Relaxed crystal structures

LiGa3O2F6 (P-3m1), relaxed in r2SCAN:
{"group": "P-3m1", "cell": {"a": 5.78, "c": 4.549}, "sites": [["Li", "1a", 0, 0, 0], ["Ga", "3f", 0.5, 0, 0.5], ["O", "2d", "1/3", "2/3", 0.3133], ["F", "6i", 0.1675, 0.8325, 0.7385]]}

CsLuGaF7 (P4mm), relaxed in r2SCAN:
{"group": "P4mm", "cell": {"a": 4.106, "c": 10.626}, "sites": [["Ga", "1a", 0, 0, 0], ["Lu", "1a", 0, 0, 0.378], ["Cs", "1b", 0.5, 0.5, 0.7308], ["F", "2c", 0.5, 0, -0.0061], ["F", "2c", 0.5, 0, 0.3667], ["F", "1a", 0, 0, 0.1695], ["F", "1a", 0, 0, 0.5725], ["F", "1a", 0, 0, 0.8307]]}

LiCdGaF6 (P312), relaxed in r2SCAN:
{"group": "P312", "cell": {"a": 5.061, "c": 4.773}, "sites": [["Cd", "1a", 0, 0, 0], ["Li", "1d", "1/3", "2/3", 0.5], ["Ga", "1f", "2/3", "1/3", 0.5], ["F", "6l", 0.3652, 0.0155, 0.2781]]}

LuGaF6 (P42/mcm), relaxed in r2SCAN:
{"group": "P4_2/mcm", "cell": {"a": 4.757, "c": 8.087}, "sites": [["Lu", "2b", 0, 0, 0.25], ["Ga", "2c", 0.5, 0.5, 0], ["F", "4i", 0.2103, 0.2103, 0], ["F", "8o", 0.292, 0.292, 0.3451]]}

LuGaF6 (P21/c), relaxed in r2SCAN:
{"group": "P2_1/n", "cell": {"a": 5.446, "b": 5.605, "c": 7.817, "beta": 90.01}, "sites": [["Ga", "2a", 0, 0, 0], ["Lu", "2d", 0, 0, 0.5], ["F", "4e", 0.0854, 0.0143, 0.2339], ["F", "4e", 0.1899, 0.2753, -0.0423], ["F", "4e", -0.2767, 0.1935, 0.043]]}
